Relaxed crystal structures

CsScSe2 (R-3m), relaxed in HSE06:
{"group": "R-3m", "cell": {"a": 4.048, "c": 24.724}, "sites": [["Cs", "3a", 0, 0, 0], ["Sc", "3b", 0, 0, 0.5], ["Se", "6c", 0, 0, 0.2255]]}

CsScSe2 (P63/mmc), relaxed in HSE06:
{"group": "P6_3/mmc", "cell": {"a": 4.048, "c": 16.455}, "sites": [["Cs", "2c", "1/3", "2/3", 0.25], ["Sc", "2a", 0, 0, 0], ["Se", "4f", "1/3", "2/3", 0.5884]]}

K2YScSe4 (P2/m), relaxed in HSE06:
{"group": "P2/m", "cell": {"a": 7.091, "b": 4.098, "c": 7.971, "beta": 107.26}, "sites": [["Sc", "1a", 0, 0, 0], ["Y", "1e", 0.5, 0.5, 0], ["K", "1f", 0, 0.5, 0.5], ["K", "1g", 0.5, 0, 0.5], ["Se", "2m", 0.7453, 0, 0.2025], ["Se", "2n", 0.2219, 0.5, 0.1973]]}

KScSe2 (P63/mmc), relaxed in HSE06:
{"group": "P6_3/mmc", "cell": {"a": 3.989, "c": 15.194}, "sites": [["K", "2c", "1/3", "2/3", 0.25], ["Sc", "2a", 0, 0, 0], ["Se", "4f", "1/3", "2/3", 0.5974]]}

KScSe2 (C2/c), relaxed in HSE06:
{"group": "C2/c", "cell": {"a": 11.584, "b": 11.584, "c": 15.73, "beta": 101.24}, "sites": [["K", "8f", 0.462, 0.193, 0.1195], ["K", "8f", 0.213, 0.0554, 0.6188], ["Sc", "8f", 0.401, 0.1861, 0.8465], ["Sc", "8f", 0.1486, 0.0668, 0.3482], ["Se", "4e", 0, 0.9372, 0.25], ["Se", "4e", 0, 0.4446, 0.25], ["Se", "8f", 0.2025, 0.4364, 0.0555], ["Se", "8f", 0.2544, 0.1915, 0.2524], ["Se", "8f", 0.4531, 0.313, 0.5519]]}
